Relaxed structures: P63mc BeO(11-20) on R-3m BaTiF6(11-20)

3 cells of BeO(11-20) on 2 of BaTiF6(11-20), with [1-101] along [1-102]; the film is strained by +2.7% and −2.9% in the plane and +0.0% along its normal. The learned potential PET-MAD placed the film on the substrate, for up to three pairs of terminations. DFT then relaxed up to 6 Å on each side of the interface, with the rest of the substrate held and the rest of the film rigid, and the same atoms of each slab alone.

The strained slab of P63mc BeO(11-20) alone (72 Be and 72 O atoms), relaxed in r2SCAN+rVV10:
144
Lattice="-1.3435 6.2508 0 -9.7385 0 0 0 0 28" pbc="T T F"
O -3.973 0.395 6.644
O -1.373 0.688 6.644
O -7.666 2.478 6.644
O -5.067 2.772 6.644
O -1.622 4.562 6.644
O -8.761 4.855 6.644
Be -5.204 1.253 6.82
Be -2.744 1.298 6.82
Be -8.898 3.336 6.82
Be -6.438 3.382 6.82
Be -2.853 5.42 6.82
Be -10.132 5.466 6.82
O -8.831 0.359 7.936
O -6.206 0.697 7.935
Be -0.5 1.167 7.899
Be -7.625 1.484 7.899
O -2.786 2.443 7.936
O -9.9 2.78 7.935
Be -4.194 3.251 7.899
Be -1.581 3.568 7.899
O -6.48 4.527 7.936
O -3.855 4.864 7.935
Be -7.888 5.334 7.899
Be -5.274 5.651 7.899
O -3.96 0.358 9.3
O -1.334 0.696 9.299
Be -5.374 1.153 9.314
Be -2.746 1.495 9.314
O -7.654 2.441 9.299
O -5.028 2.779 9.299
Be -9.068 3.237 9.314
Be -6.44 3.578 9.313
O -1.609 4.525 9.299
O -8.722 4.864 9.299
Be -3.023 5.32 9.314
Be -10.134 5.662 9.314
O -8.827 0.364 10.64
O -6.207 0.692 10.64
Be -0.507 1.152 10.636
Be -7.615 1.498 10.636
O -2.783 2.448 10.64
O -9.901 2.776 10.64
Be -4.201 3.235 10.636
Be -1.571 3.582 10.636
O -6.477 4.531 10.64
O -3.857 4.859 10.64
Be -7.895 5.319 10.636
Be -5.265 5.665 10.636
O -3.96 0.363 11.98
O -1.339 0.694 11.98
Be -5.372 1.15 11.981
Be -2.742 1.497 11.981
O -7.654 2.446 11.98
O -5.033 2.777 11.98
Be -9.066 3.233 11.981
Be -6.436 3.581 11.981
O -1.61 4.53 11.98
O -8.727 4.861 11.98
Be -3.022 5.317 11.981
Be -10.13 5.664 11.981
O -8.83 0.363 13.325
O -6.208 0.694 13.325
Be -0.503 1.15 13.325
Be -7.611 1.497 13.325
O -2.785 2.446 13.325
O -9.902 2.777 13.325
Be -4.197 3.233 13.325
Be -1.566 3.581 13.325
O -6.479 4.53 13.325
O -3.858 4.861 13.325
Be -7.891 5.317 13.325
Be -5.26 5.664 13.325
O -3.96 0.363 14.669
O -1.339 0.694 14.669
Be -5.372 1.15 14.669
Be -2.742 1.497 14.669
O -7.654 2.446 14.669
O -5.033 2.777 14.669
Be -9.066 3.233 14.669
Be -6.436 3.581 14.669
O -1.61 4.53 14.669
O -8.727 4.861 14.669
Be -3.022 5.317 14.669
Be -10.13 5.664 14.669
O -8.83 0.363 16.013
O -6.208 0.694 16.013
Be -0.503 1.15 16.013
Be -7.611 1.497 16.013
O -2.785 2.446 16.013
O -9.902 2.777 16.013
Be -4.197 3.233 16.013
Be -1.566 3.581 16.013
O -6.479 4.53 16.013
O -3.857 4.861 16.013
Be -7.891 5.317 16.013
Be -5.26 5.664 16.013
O -3.96 0.363 17.357
O -1.339 0.694 17.357
Be -5.372 1.15 17.357
Be -2.742 1.497 17.357
O -7.654 2.446 17.357
O -5.033 2.777 17.357
Be -9.066 3.233 17.357
Be -6.436 3.581 17.357
O -1.61 4.53 17.357
O -8.727 4.861 17.357
Be -3.022 5.317 17.357
Be -10.13 5.664 17.357
O -8.829 0.359 18.692
O -6.204 0.696 18.692
Be -0.501 1.154 18.676
Be -7.614 1.492 18.676
O -2.784 2.442 18.692
O -9.898 2.779 18.692
Be -4.195 3.237 18.676
Be -1.569 3.575 18.676
O -6.479 4.526 18.692
O -3.854 4.863 18.692
Be -7.889 5.321 18.676
Be -5.264 5.659 18.676
O -3.962 0.361 20.049
O -1.338 0.697 20.05
O -7.656 2.445 20.049
O -5.032 2.781 20.05
O -1.612 4.529 20.049
O -8.726 4.864 20.05
Be -5.368 1.167 20.083
Be -2.754 1.483 20.083
Be -9.062 3.25 20.083
Be -6.448 3.567 20.083
Be -3.018 5.334 20.083
Be -10.142 5.65 20.083
Be -7.616 1.299 21.161
Be -0.335 1.256 21.159
Be -4.029 3.34 21.159
Be -1.571 3.383 21.161
Be -7.723 5.423 21.159
Be -5.265 5.466 21.161
O -8.844 0.394 21.343
O -6.241 0.693 21.344
O -2.8 2.478 21.343
O -9.935 2.776 21.344
O -6.494 4.561 21.343
O -3.891 4.86 21.344
